Relaxed crystal structures

KHg2Cl5 (P21/m), relaxed in r2SCAN+rVV10:
{"group": "P2_1/m", "cell": {"a": 8.042, "b": 5.873, "c": 9.362, "beta": 101.17}, "sites": [["K", "2e", 0.0233, 0.25, 0.2375], ["Hg", "2e", 0.4195, 0.25, 0.882], ["Hg", "2e", 0.6543, 0.25, 0.4927], ["Cl", "2e", 0.147, 0.25, 0.9332], ["Cl", "2e", 0.3544, 0.25, 0.5024], ["Cl", "2e", 0.6204, 0.25, 0.2015], ["Cl", "2e", 0.6919, 0.25, 0.8309], ["Cl", "2e", 0.952, 0.25, 0.5751]]}

CsCd2I5 (P21/m), relaxed in r2SCAN+rVV10:
{"group": "P2_1/m", "cell": {"a": 8.98, "b": 6.466, "c": 12.577, "beta": 109.54}, "sites": [["Cs", "2e", -0.0204, 0.25, 0.2244], ["Cd", "2e", 0.5328, 0.25, 0.8135], ["Cd", "2e", 0.6369, 0.25, 0.4583], ["I", "2e", 0.2916, 0.25, 0.8957], ["I", "2e", 0.3926, 0.25, 0.558], ["I", "2e", 0.4867, 0.25, 0.2282], ["I", "2e", 0.8514, 0.25, 0.895], ["I", "2e", 0.9438, 0.25, 0.5847]]}

KCd2Br5 (P21/m), relaxed in r2SCAN+rVV10:
{"group": "P2_1/m", "cell": {"a": 10.787, "b": 5.615, "c": 8.777, "beta": 91.01}, "sites": [["K", "2e", -0.0161, 0.25, 0.2493], ["Cd", "2e", 0.3497, 0.25, 0.8005], ["Cd", "2e", 0.6554, 0.25, 0.5637], ["Br", "2e", 0.1422, 0.25, 0.9346], ["Br", "2e", 0.3759, 0.25, 0.4835], ["Br", "2e", 0.6698, 0.25, 0.2541], ["Br", "2e", 0.5867, 0.25, 0.8545], ["Br", "2e", 0.8953, 0.25, 0.6119]]}

CsCd2Cl5 (P21/m), no spin, relaxed in r2SCAN+rVV10:
{"group": "P2_1/m", "cell": {"a": 9.65, "b": 5.573, "c": 8.599, "beta": 103.86}, "sites": [["Cs", "2e", 0.0321, 0.25, 0.2102], ["Cd", "2e", 0.4387, 0.25, 0.8515], ["Cd", "2e", 0.6435, 0.25, 0.5088], ["Cl", "2e", 0.1955, 0.25, 0.877], ["Cl", "2e", 0.3768, 0.25, 0.5132], ["Cl", "2e", 0.5593, 0.25, 0.1809], ["Cl", "2e", 0.6896, 0.25, 0.8224], ["Cl", "2e", 0.8957, 0.25, 0.5324]]}

RbHg2Br5 (P21/m), relaxed in r2SCAN+rVV10:
{"group": "P2_1/m", "cell": {"a": 8.399, "b": 6.239, "c": 10.121, "beta": 100.91}, "sites": [["Rb", "2e", 0.0363, 0.25, 0.2366], ["Hg", "2e", 0.4335, 0.25, 0.8794], ["Hg", "2e", 0.6461, 0.25, 0.473], ["Br", "2e", 0.1536, 0.25, 0.9211], ["Br", "2e", 0.357, 0.25, 0.5213], ["Br", "2e", 0.6048, 0.25, 0.1983], ["Br", "2e", 0.712, 0.25, 0.8374], ["Br", "2e", 0.9435, 0.25, 0.5716]]}

CsCd2Br5 (P21/m), relaxed in r2SCAN+rVV10:
{"group": "P2_1/m", "cell": {"a": 10.012, "b": 5.88, "c": 9.088, "beta": 103.66}, "sites": [["Cs", "2e", 0.0372, 0.25, 0.211], ["Cd", "2e", 0.4406, 0.25, 0.8542], ["Cd", "2e", 0.6398, 0.25, 0.5087], ["Br", "2e", 0.1903, 0.25, 0.8738], ["Br", "2e", 0.3725, 0.25, 0.5147], ["Br", "2e", 0.5591, 0.25, 0.1791], ["Br", "2e", 0.6955, 0.25, 0.8238], ["Br", "2e", 0.8957, 0.25, 0.5284]]}

CsHg2I5 (P21/m), relaxed in r2SCAN+rVV10:
{"group": "P2_1/m", "cell": {"a": 8.94, "b": 6.839, "c": 11.174, "beta": 99.3}, "sites": [["Cs", "2e", 0.0592, 0.25, 0.2459], ["Hg", "2e", 0.4331, 0.25, 0.8723], ["Hg", "2e", 0.632, 0.25, 0.4513], ["I", "2e", 0.1483, 0.25, 0.9084], ["I", "2e", 0.3652, 0.25, 0.5461], ["I", "2e", 0.5886, 0.25, 0.1964], ["I", "2e", 0.723, 0.25, 0.8554], ["I", "2e", 0.923, 0.25, 0.5656]]}
